Relaxed crystal structures

LaCuO2 (R-3m), relaxed in PBE:
{"group": "R-3m", "cell": {"a": 3.866, "c": 17.034}, "sites": [["La", "3a", 0, 0, 0], ["Cu", "3b", 0, 0, 0.5], ["O", "6c", 0, 0, 0.3935]]}

KLaO2 (R-3m), relaxed in PBE:
{"group": "R-3m", "cell": {"a": 3.733, "c": 18.884}, "sites": [["La", "3a", 0, 0, 0], ["K", "3b", 0, 0, 0.5], ["O", "6c", 0, 0, 0.2697]]}

KLuO2 (R-3m), relaxed in PBE:
{"group": "R-3m", "cell": {"a": 3.406, "c": 18.713}, "sites": [["Lu", "3a", 0, 0, 0], ["K", "3b", 0, 0, 0.5], ["O", "6c", 0, 0, 0.2721]]}

RbLaO2 (R-3m), relaxed in PBE:
{"group": "R-3m", "cell": {"a": 3.758, "c": 19.797}, "sites": [["La", "3a", 0, 0, 0], ["Rb", "3b", 0, 0, 0.5], ["O", "6c", 0, 0, 0.2731]]}

LiLuO2 (R-3m), relaxed in PBE:
{"group": "R-3m", "cell": {"a": 3.407, "c": 17.301}, "sites": [["Lu", "3a", 0, 0, 0], ["Li", "3b", 0, 0, 0.5], ["O", "6c", 0, 0, 0.3973]]}

LiGaO2 (R-3m), relaxed in PBE:
{"group": "R-3m", "cell": {"a": 2.947, "c": 14.623}, "sites": [["Ga", "3a", 0, 0, 0], ["Li", "3b", 0, 0, 0.5], ["O", "6c", 0, 0, 0.2583]]}

NaLaO2 (R-3m), relaxed in PBE:
{"group": "R-3m", "cell": {"a": 3.682, "c": 16.889}, "sites": [["La", "3a", 0, 0, 0], ["Na", "3b", 0, 0, 0.5], ["O", "6c", 0, 0, 0.2613]]}

RbYO2 (R-3m), relaxed in PBE:
{"group": "R-3m", "cell": {"a": 3.508, "c": 19.663}, "sites": [["Y", "3a", 0, 0, 0], ["Rb", "3b", 0, 0, 0.5], ["O", "6c", 0, 0, 0.275]]}

BaMgO2 (R-3m), relaxed in PBE:
{"group": "R-3m", "cell": {"a": 3.466, "c": 17.44}, "sites": [["Mg", "3a", 0, 0, 0], ["Ba", "3b", 0, 0, 0.5], ["O", "6c", 0, 0, 0.2669]]}

CsYO2 (R-3m), relaxed in PBE:
{"group": "R-3m", "cell": {"a": 3.554, "c": 20.652}, "sites": [["Y", "3a", 0, 0, 0], ["Cs", "3b", 0, 0, 0.5], ["O", "6c", 0, 0, 0.2787]]}
